Relaxed crystal structures

V3Mn5Si16 (I4/mmm), relaxed in r2SCAN:
{"group": "I4/mmm", "cell": {"a": 6.174, "c": 14.913}, "sites": [["Mn", "2a", 0, 0, 0], ["Mn", "8f", 0.25, 0.25, 0.25], ["V", "2b", 0, 0, 0.5], ["V", "4c", 0, 0.5, 0], ["Si", "4e", 0, 0, 0.1701], ["Si", "4e", 0, 0, 0.3312], ["Si", "8g", 0, 0.5, 0.1689], ["Si", "16m", 0.2486, 0.2486, 0.0828]]}

V3Mn5Si16 (Fmmm), relaxed in r2SCAN:
{"group": "Fmmm", "cell": {"a": 8.688, "b": 8.69, "c": 14.936}, "sites": [["V", "4a", 0, 0, 0], ["V", "8c", 0, 0.25, 0.25], ["Mn", "4b", 0, 0, 0.5], ["Mn", "8e", 0.25, 0.25, 0], ["Mn", "8d", 0.25, 0, 0.25], ["Si", "8i", 0, 0, 0.1671], ["Si", "8i", 0, 0, 0.3318], ["Si", "16j", 0.25, 0.25, 0.1681], ["Si", "16m", 0, 0.2519, 0.0816], ["Si", "16n", 0.2516, 0, 0.0805]]}

V3Mn5Si16 (C2/m), relaxed in r2SCAN:
{"group": "C2/m", "cell": {"a": 9.699, "b": 7.466, "c": 8.688, "beta": 116.43}, "sites": [["Mn", "2a", 0, 0, 0], ["Mn", "4i", 0.2523, 0, 0.8758], ["Mn", "4i", 0.251, 0, 0.3765], ["V", "4i", 0.4989, 0, 0.2471], ["V", "2c", 0, 0, 0.5], ["Si", "4g", 0, 0.3345, 0], ["Si", "4h", 0, 0.3354, 0.5], ["Si", "8j", 0.2508, 0.3384, 0.8752], ["Si", "8j", 0.2495, 0.3368, 0.3748], ["Si", "8j", 0.5, 0.3368, 0.2493]]}

V3Mn5Si16 (P222), relaxed in r2SCAN:
{"group": "P222", "cell": {"a": 7.611, "b": 4.351, "c": 8.474}, "sites": [["Mn", "1a", 0, 0, 0], ["Mn", "4u", 0.2494, 0.2569, 0.2498], ["V", "1g", 0, 0.5, 0.5], ["V", "1f", 0.5, 0, 0.5], ["V", "1e", 0.5, 0.5, 0], ["Si", "2i", 0.331, 0, 0], ["Si", "2l", 0.332, 0.5, 0.5], ["Si", "2j", 0.1669, 0, 0.5], ["Si", "2k", 0.1667, 0.5, 0], ["Si", "4u", 0.5856, 0.249, 0.2508], ["Si", "4u", 0.9187, 0.247, 0.2478]]}

V3Mn5Si16 (P21/m), relaxed in r2SCAN:
{"group": "P2_1/m", "cell": {"a": 6.152, "b": 7.466, "c": 12.27, "beta": 90.01}, "sites": [["Mn", "2e", 0.1256, 0.25, 0.1848], ["Mn", "2e", 0.6248, 0.25, 0.1867], ["Mn", "2e", 0.1249, 0.25, 0.4391], ["Mn", "2e", 0.1234, 0.25, 0.9367], ["Mn", "2e", 0.6265, 0.25, 0.6889], ["V", "2e", 0.6252, 0.25, 0.4371], ["V", "2e", 0.6263, 0.25, 0.937], ["V", "2e", 0.1231, 0.25, 0.6894], ["Si", "4f", 0.1254, 0.5846, 0.1872], ["Si", "4f", 0.6247, 0.5862, 0.1876], ["Si", "4f", 0.1252, 0.5866, 0.4372], ["Si", "4f", 0.1245, 0.5884, 0.9372], ["Si", "4f", 0.6268, 0.5894, 0.6883], ["Si", "4f", 0.6249, 0.5851, 0.4368], ["Si", "4f", 0.6257, 0.5868, 0.9371], ["Si", "4f", 0.123, 0.5873, 0.6884]]}
